Relaxed structures: AcOH

In AcOH, every Ac atom was replaced by La, Gd or Lu. Each began in the structure of AcOH, and the atoms and the lattice relaxed within its symmetry.

AcOH (R-3m), relaxed in PBEsol (VASP):
{"group": "R-3m", "cell": {"a": 4.162, "c": 20.608}, "sites": [["Ac", "6c", 0, 0, 0.2427], ["H", "6c", 0, 0, 0.3708], ["O", "6c", 0, 0, 0.1214]]}

AcOH (R-3m), relaxed in GAM (VASP):
{"group": "R-3m", "cell": {"a": 4.235, "c": 21.106}, "sites": [["Ac", "6c", 0, 0, 0.2423], ["H", "6c", 0, 0, 0.3704], ["O", "6c", 0, 0, 0.1215]]}

LaOH (R-3m), relaxed in PBEsol (VASP):
{"group": "R-3m", "cell": {"a": 4.001, "c": 19.791}, "sites": [["H", "6c", 0, 0, 0.3704], ["La", "6c", 0, 0, 0.2429], ["O", "6c", 0, 0, 0.1204]]}

LaOH (R-3m), relaxed in GAM (VASP):
{"group": "R-3m", "cell": {"a": 4.071, "c": 20.266}, "sites": [["H", "6c", 0, 0, 0.3698], ["La", "6c", 0, 0, 0.2427], ["O", "6c", 0, 0, 0.1204]]}

GdOH (R-3m), spin-polarized, relaxed in GAM (VASP):
{"group": "R-3m", "cell": {"a": 3.889, "c": 19.26}, "sites": [["Gd", "6c", 0, 0, 0.2437], ["H", "6c", 0, 0, 0.3682], ["O", "6c", 0, 0, 0.1192]]}

GdOH (R-3m), spin-polarized, relaxed in r2SCAN (VASP):
{"group": "R-3m", "cell": {"a": 3.825, "c": 18.862}, "sites": [["Gd", "6c", 0, 0, 0.244], ["H", "6c", 0, 0, 0.3688], ["O", "6c", 0, 0, 0.1193]]}

LuOH (R-3m), relaxed in PBEsol (VASP):
{"group": "R-3m", "cell": {"a": 3.658, "c": 17.917}, "sites": [["H", "6c", 0, 0, 0.3675], ["Lu", "6c", 0, 0, 0.2452], ["O", "6c", 0, 0, 0.1179]]}

LuOH (R-3m), relaxed in GAM (VASP):
{"group": "R-3m", "cell": {"a": 3.75, "c": 18.405}, "sites": [["H", "6c", 0, 0, 0.3666], ["Lu", "6c", 0, 0, 0.2446], ["O", "6c", 0, 0, 0.1179]]}

LuOH (R-3m), relaxed in r2SCAN (VASP):
{"group": "R-3m", "cell": {"a": 3.681, "c": 18.029}, "sites": [["H", "6c", 0, 0, 0.3673], ["Lu", "6c", 0, 0, 0.2451], ["O", "6c", 0, 0, 0.1181]]}

GdOH (R-3m), held on the lattice of AcOH, spin-polarized, relaxed in PBEsol (VASP):
{"group": "R-3m", "cell": {"a": 4.162, "c": 20.608}, "sites": [["Gd", "6c", 0, 0, 0.2326], ["H", "6c", 0, 0, 0.3865], ["O", "6c", 0, 0, 0.1266]]}

GdOH (R-3m), held on the lattice of AcOH, spin-polarized, relaxed in GAM (VASP):
{"group": "R-3m", "cell": {"a": 4.235, "c": 21.107}, "sites": [["Gd", "6c", 0, 0, 0.2327], ["H", "6c", 0, 0, 0.3852], ["O", "6c", 0, 0, 0.1272]]}

GdOH (R-3m), held on the lattice of AcOH, spin-polarized, relaxed in r2SCAN (VASP):
{"group": "R-3m", "cell": {"a": 4.2, "c": 20.852}, "sites": [["Gd", "6c", 0, 0, 0.2321], ["H", "6c", 0, 0, 0.387], ["O", "6c", 0, 0, 0.1273]]}
